Relaxed structures: F-43m CdSe(110) on Ia-3 Mg3P2(110)

4 cells of CdSe(110) on 1 of Mg3P2(110), with [1-11] along [1-1-1]; the film is strained by −2.1% and −2.1% in the plane and +2.2% along its normal. The learned potential PET-MAD placed the film on the substrate, for up to three pairs of terminations. DFT then relaxed up to 6 Å on each side of the interface, with the rest of the substrate held and the rest of the film rigid, and the same atoms of each slab alone.

The interface (44 Cd, 60 Mg, 40 P and 44 Se atoms), relaxed in r2SCAN+rVV10:
188
Lattice="10.365 0 0 -3.455 9.7722 0 0 0 57.6" pbc="T T F"
P 4.991 0.206 6.97
Mg 4.308 2.537 7.11
Mg 0.942 4.81 7.122
P 5.168 7.393 7.126
P 1.788 2.481 7.197
P -1.514 4.699 7.349
Mg 7.427 6.688 7.383
Mg 2.829 7.98 7.41
Mg 2.648 0.105 7.703
Mg -0.648 2.337 7.656
P 1.909 6.114 9.022
Mg 4.548 5.986 9.125
Mg 5.895 8.783 9.09
Mg 5.914 1.007 9.158
P 5.062 3.515 9.331
P -1.925 8.296 9.255
Mg 7.559 3.778 9.391
Mg -0.598 6.092 9.43
P 8.465 1.343 9.527
Mg 2.455 3.569 9.465
Mg 2.422 7.316 11.208
P 5.008 7.455 11.238
Mg -0.837 9.653 11.153
P 5.178 0.009 11.433
Mg -0.607 2.58 11.394
P -1.721 4.902 11.43
Mg 7.49 7.204 11.481
P 1.894 2.333 11.605
Mg 4.51 2.474 11.638
Mg 7.739 0.096 11.693
P -1.564 8.435 13.333
Mg 7.515 3.682 13.394
Mg -0.605 5.996 13.449
Mg 4.51 6.284 13.396
P 8.801 1.452 13.533
P 1.891 6.338 13.533
Mg 2.4 3.871 13.617
Mg 0.966 0.983 13.671
P 5.019 3.78 13.733
Mg 0.966 8.79 13.67
Mg 7.876 -0.001 15.373
P 8.474 5.002 15.449
Mg -2.626 7.52 15.427
Mg 4.284 2.156 15.594
P 1.727 2.443 15.649
P 5.182 7.329 15.649
Mg -0.829 2.73 15.703
P 1.891 9.657 15.848
Mg 5.944 4.887 15.924
Mg 2.626 7.139 15.87
P 8.801 1.106 17.565
Mg 2.489 3.903 17.626
Mg -0.966 5.869 17.627
Mg 1.055 1.015 17.68
P 5.019 3.434 17.764
P -1.891 8.32 17.764
Mg 0.605 8.662 17.848
Mg 6.305 1.204 17.903
Mg 5.855 8.374 17.901
P 1.564 6.223 17.964
Mg 6.081 4.79 19.604
Mg 9.31 2.413 19.659
P 1.564 2.558 19.68
Mg 2.85 7.458 19.825
P 5.182 0 19.88
Mg 4.06 2.314 19.935
P -1.728 4.886 19.88
P 5.346 7.214 20.08
Mg -2.4 7.36 20.101
Mg 0.829 4.982 20.156
Mg 1.074 1.381 21.843
P 5.35 3.548 21.797
Mg 6.311 1.097 21.929
Mg 0.592 8.582 21.867
P 8.809 1.447 21.965
P 1.88 6.349 22.009
Mg 7.88 3.89 22.115
Mg 4.41 5.869 22.136
Mg 5.85 8.76 22.072
P -1.904 8.658 22.19
Mg 0.961 4.866 23.824
P 5.01 0.136 23.946
Mg 4.31 2.634 23.891
P 1.766 2.455 24.096
Mg 7.716 7.046 24.056
P 5.151 7.344 24.115
Mg 2.588 7.637 24.19
Mg -0.775 2.193 24.291
P -1.548 4.77 24.274
Mg -0.973 9.765 24.407
Mg 4.412 5.819 25.939
Mg 7.52 3.571 26.048
P 1.836 5.947 26.058
Mg 5.851 0.916 26.239
P 8.352 1.168 26.206
P -1.916 8.301 26.181
Mg 5.966 8.688 26.223
P 5.006 3.414 26.299
Mg 2.399 3.431 26.393
Mg -0.709 6.115 26.377
Se 5.042 7.166 28.244
Cd -1.126 9.469 28.236
Cd 9.314 2.072 28.335
Se 8.522 4.712 28.326
Cd 2.329 7.097 28.295
Se 1.525 9.586 28.38
Se 1.569 2.234 28.463
Cd 5.817 4.592 28.515
Cd 5.836 0.936 30.575
Se 8.459 1.004 30.598
Cd 2.387 3.425 30.632
Cd -1.048 5.89 30.608
Se 1.578 5.924 30.55
Cd 5.855 8.297 30.57
Se -1.896 8.36 30.551
Se 5.021 3.446 30.689
Se 1.554 2.226 32.813
Cd 9.299 2.168 32.787
Cd 5.877 4.674 32.843
Se 8.494 4.673 32.784
Cd 2.368 7.079 32.783
Se 5 7.138 32.774
Cd -1.084 9.501 32.772
Se 1.541 9.566 32.798
Cd 5.84 0.968 34.997
Se 8.463 1.014 34.997
Cd 2.385 3.411 34.997
Se 5.008 3.457 34.997
Cd -1.07 5.854 34.997
Se 1.553 5.9 34.997
Se -1.902 8.343 34.997
Cd 5.84 8.297 34.997
Se 1.553 2.236 37.205
Cd 9.295 2.189 37.205
Cd 5.84 4.633 37.205
Se 8.463 4.679 37.205
Cd 2.385 7.075 37.205
Se 5.008 7.122 37.205
Cd -1.07 9.519 37.205
Se 1.553 9.565 37.205
Cd 5.84 0.968 39.413
Se 8.463 1.014 39.413
Cd 2.385 3.411 39.413
Se 5.008 3.457 39.413
Cd -1.07 5.854 39.413
Se 1.553 5.9 39.413
Se -1.902 8.343 39.413
Cd 5.84 8.297 39.413
Se 1.553 2.236 41.621
Cd 9.295 2.189 41.622
Cd 5.84 4.633 41.622
Se 8.463 4.679 41.621
Cd 2.385 7.075 41.622
Se 5.008 7.122 41.621
Cd -1.07 9.519 41.622
Se 1.553 9.565 41.621
Cd 5.84 0.968 43.83
Se 8.463 1.014 43.83
Cd 2.385 3.411 43.83
Se 5.008 3.457 43.83
Cd -1.07 5.854 43.83
Se 1.553 5.9 43.83
Se -1.902 8.343 43.83
Cd 5.84 8.297 43.83
Cd 9.33 2.226 45.979
Cd 5.875 4.669 45.979
Cd 2.42 7.112 45.979
Cd -1.035 9.555 45.979
Se 1.589 2.276 46.078
Se 8.499 4.719 46.078
Se 5.044 7.162 46.078
Se 1.589 9.605 46.078
Se 8.47 1.02 48.165
Se 5.015 3.463 48.165
Se 1.56 5.906 48.165
Se -1.895 8.349 48.165
Cd 5.844 0.971 48.371
Cd 2.389 3.414 48.371
Cd -1.066 5.857 48.371
Cd 5.844 8.3 48.371
Cd 2.667 0.131 49.895
Cd -0.788 2.574 49.895
Cd 6.122 5.017 49.895
Cd 2.667 7.46 49.895
Se 1.659 2.372 50.652
Se 8.569 4.815 50.652
Se 5.114 7.258 50.652
Se 1.659 9.701 50.652

The strained slab of F-43m CdSe(110) alone (44 Cd and 44 Se atoms), relaxed in r2SCAN+rVV10:
88
Lattice="10.365 0 0 -3.455 9.7722 0 0 0 35.84" pbc="T T F"
Se 1.651 2.367 6.683
Se 8.561 4.811 6.681
Se 5.107 7.253 6.681
Se 1.653 9.695 6.684
Cd 2.66 0.128 7.442
Cd -0.796 2.569 7.439
Cd 6.113 5.011 7.44
Cd 2.659 7.454 7.439
Cd 5.836 0.967 8.964
Cd 2.382 3.411 8.962
Cd -1.074 5.853 8.964
Cd 5.836 8.296 8.962
Se 8.461 1.014 9.169
Se 5.007 3.456 9.171
Se 1.552 5.901 9.17
Se -1.904 8.343 9.171
Se 1.581 2.272 11.255
Se 8.491 4.713 11.255
Se 5.036 7.157 11.255
Se 1.581 9.599 11.255
Cd 9.322 2.221 11.355
Cd 5.867 4.664 11.356
Cd 2.413 7.107 11.355
Cd -1.043 9.551 11.355
Cd 5.831 0.963 13.504
Se 8.455 1.009 13.504
Cd 2.376 3.406 13.504
Se 5 3.452 13.504
Cd -1.079 5.849 13.504
Se 1.545 5.895 13.504
Se -1.91 8.338 13.504
Cd 5.831 8.292 13.504
Se 1.545 2.23 15.712
Cd 9.286 2.184 15.712
Cd 5.831 4.627 15.712
Se 8.455 4.673 15.712
Cd 2.376 7.07 15.712
Se 5 7.117 15.712
Cd -1.079 9.514 15.712
Se 1.545 9.56 15.712
Cd 5.831 0.963 17.92
Se 8.455 1.009 17.92
Cd 2.376 3.406 17.92
Se 5 3.452 17.92
Cd -1.079 5.849 17.92
Se 1.545 5.895 17.92
Se -1.91 8.338 17.92
Cd 5.831 8.292 17.92
Se 1.545 2.23 20.128
Cd 9.286 2.184 20.128
Cd 5.831 4.627 20.128
Se 8.455 4.673 20.128
Cd 2.376 7.07 20.128
Se 5 7.117 20.128
Cd -1.079 9.514 20.128
Se 1.545 9.56 20.128
Cd 5.831 0.963 22.337
Se 8.455 1.009 22.336
Cd 2.376 3.406 22.337
Se 5 3.452 22.336
Cd -1.079 5.849 22.337
Se 1.545 5.895 22.336
Se -1.91 8.338 22.336
Cd 5.831 8.292 22.337
Cd 9.322 2.221 24.485
Cd 5.867 4.664 24.485
Cd 2.412 7.107 24.485
Cd -1.043 9.55 24.485
Se 1.581 2.271 24.585
Se 8.491 4.714 24.585
Se 5.036 7.157 24.585
Se 1.581 9.6 24.585
Se 8.462 1.014 26.672
Se 5.007 3.458 26.672
Se 1.552 5.901 26.672
Se -1.903 8.344 26.672
Cd 5.835 0.966 26.877
Cd 2.381 3.409 26.877
Cd -1.075 5.852 26.877
Cd 5.835 8.295 26.877
Cd 2.659 0.125 28.402
Cd -0.797 2.569 28.402
Cd 6.114 5.012 28.402
Cd 2.658 7.455 28.402
Se 1.651 2.366 29.159
Se 8.561 4.809 29.159
Se 5.106 7.253 29.159
Se 1.651 9.696 29.159

The interface (44 Cd, 60 Mg, 40 P and 44 Se atoms), relaxed in r2SCAN+rVV10:
188
Lattice="10.365 0 0 -3.455 9.7722 0 0 0 57.6" pbc="T T F"
P 1.97 6.042 6.933
P -1.824 8.316 7.121
Mg 5.913 1.076 7.223
P 4.918 3.377 7.198
Mg 4.399 5.837 7.318
Mg 6.279 9.114 7.317
P 8.389 1.398 7.354
Mg -0.38 6.368 7.464
Mg 2.368 3.721 7.584
Mg 7.32 3.669 7.681
Mg -0.865 9.647 8.959
Mg 2.407 7.288 9.066
P 5.074 7.511 9.074
Mg -0.622 2.533 9.243
P -1.613 4.895 9.287
Mg 7.602 7.211 9.266
P 1.683 9.751 9.334
P 1.855 2.284 9.54
Mg 7.687 0.139 9.578
Mg 4.47 2.453 9.58
P -1.575 8.423 11.247
Mg 7.545 3.701 11.3
Mg 4.535 6.312 11.271
P 8.79 1.45 11.439
Mg -0.594 6.023 11.385
P 1.907 6.345 11.439
Mg 2.387 3.877 11.526
Mg 0.948 0.952 11.593
P 5.031 3.797 11.627
Mg 0.928 8.777 11.584
Mg 7.876 -0.001 13.268
P 8.474 5.002 13.344
Mg -2.626 7.52 13.323
Mg 4.284 2.156 13.489
P 1.727 2.443 13.544
P 5.182 7.329 13.544
Mg -0.829 2.73 13.598
P 1.891 9.657 13.744
Mg 5.944 4.887 13.819
Mg 2.626 7.139 13.765
P 8.801 1.106 15.46
Mg 2.489 3.903 15.521
Mg -0.966 5.869 15.523
Mg 1.055 1.015 15.575
P 5.019 3.434 15.66
P -1.891 8.32 15.66
Mg 0.605 8.662 15.744
Mg 6.305 1.204 15.798
Mg 5.855 8.374 15.796
P 1.564 6.223 15.859
Mg 6.081 4.79 17.5
Mg 9.31 2.413 17.554
P 1.564 2.558 17.576
Mg 2.85 7.458 17.721
P 5.182 0 17.775
Mg 4.06 2.314 17.83
P -1.728 4.886 17.775
P 5.346 7.214 17.975
Mg -2.4 7.36 17.996
Mg 0.829 4.982 18.051
P 5.346 3.549 19.691
Mg 6.305 1.11 19.807
Mg 1.055 1.398 19.754
Mg 0.605 8.568 19.752
P 8.801 1.452 19.891
P 1.891 6.338 19.891
Mg 7.876 3.904 20.028
Mg 4.421 5.869 20.03
Mg 5.855 8.757 19.975
P -1.891 8.666 20.091
Mg 0.952 4.884 21.708
P 5.009 0.12 21.81
Mg 4.269 2.635 21.775
Mg 7.745 7.028 21.948
P 1.713 2.443 21.994
P 5.194 7.331 22.017
Mg 2.641 7.631 22.041
Mg 9.523 2.25 22.229
P -1.562 4.763 22.206
Mg 2.475 0.001 22.289
P 1.91 6.012 23.879
Mg 5.927 1.001 23.983
Mg 4.523 5.902 24.049
Mg 5.96 8.795 23.993
P 4.995 3.428 24.113
P -1.896 8.296 24.14
Mg 2.399 3.519 24.22
Mg 7.479 3.801 24.219
P 8.458 1.327 24.335
Mg -0.573 6.097 24.264
Mg 2.382 7.319 25.949
Mg -0.846 9.754 25.867
Mg -0.543 2.673 26.048
P 5.012 7.447 26.084
P -1.709 4.903 26.153
P 5.161 0.011 26.259
P 1.904 2.329 26.335
Mg 7.53 7.122 26.319
Mg 7.715 0.092 26.489
Mg 4.425 2.526 26.474
Se 1.747 6.145 28.227
Cd 4.41 6.297 28.322
Se -1.716 8.568 28.279
Se 8.759 1.423 28.428
Cd 7.923 4.025 28.38
Cd 1.099 1.405 28.544
Se 5.299 3.816 28.488
Cd 0.995 8.666 28.519
Cd 7.88 0.197 30.625
Se -1.592 5.058 30.644
Cd 1.035 5.129 30.551
Cd -2.491 7.515 30.62
Se 5.254 7.483 30.56
Se 5.251 0.166 30.659
Se 1.833 2.622 30.72
Cd 4.457 2.679 30.672
Se 8.716 1.38 32.821
Cd 7.921 3.883 32.826
Se 1.837 6.257 32.807
Cd 4.463 6.353 32.803
Se -1.637 8.703 32.81
Cd 0.97 1.411 32.871
Se 5.3 3.86 32.86
Cd 0.994 8.736 32.853
Se 5.284 0.171 35.035
Cd 7.908 0.217 35.035
Se 1.829 2.614 35.035
Cd 4.453 2.66 35.035
Se -1.626 5.057 35.035
Cd 0.998 5.103 35.035
Cd -2.457 7.546 35.035
Se 5.284 7.5 35.035
Cd 0.998 1.438 37.243
Se 8.739 1.392 37.243
Se 5.284 3.835 37.243
Cd 7.908 3.881 37.243
Se 1.829 6.279 37.243
Cd 4.453 6.324 37.243
Se -1.626 8.722 37.243
Cd 0.998 8.767 37.243
Se 5.284 0.171 39.451
Cd 7.908 0.217 39.451
Se 1.829 2.614 39.451
Cd 4.453 2.66 39.451
Se -1.626 5.057 39.451
Cd 0.998 5.103 39.451
Cd -2.457 7.546 39.451
Se 5.284 7.5 39.451
Cd 0.998 1.438 41.66
Se 8.739 1.392 41.659
Se 5.284 3.835 41.659
Cd 7.908 3.881 41.66
Se 1.829 6.279 41.659
Cd 4.453 6.324 41.66
Se -1.626 8.722 41.659
Cd 0.998 8.767 41.66
Se 5.284 0.171 43.867
Cd 7.908 0.217 43.868
Se 1.829 2.614 43.867
Cd 4.453 2.66 43.868
Se -1.626 5.057 43.867
Cd 0.998 5.103 43.868
Cd -2.457 7.546 43.868
Se 5.284 7.5 43.867
Cd 0.975 1.393 46.017
Cd 7.885 3.836 46.017
Cd 4.43 6.279 46.017
Cd 0.975 8.722 46.017
Se 8.713 1.345 46.116
Se 5.258 3.788 46.116
Se 1.803 6.231 46.116
Se -1.652 8.674 46.116
Se 5.281 0.163 48.203
Se 1.826 2.606 48.203
Se -1.629 5.049 48.203
Se 5.281 7.492 48.203
Cd 7.907 0.212 48.408
Cd 4.452 2.655 48.408
Cd 0.996 5.098 48.408
Cd -2.458 7.541 48.408
Cd 0.73 1.044 49.933
Cd 7.64 3.487 49.933
Cd 4.185 5.93 49.933
Cd 0.73 8.373 49.933
Se 8.646 1.247 50.69
Se 5.191 3.69 50.69
Se 1.736 6.133 50.69
Se -1.719 8.576 50.69
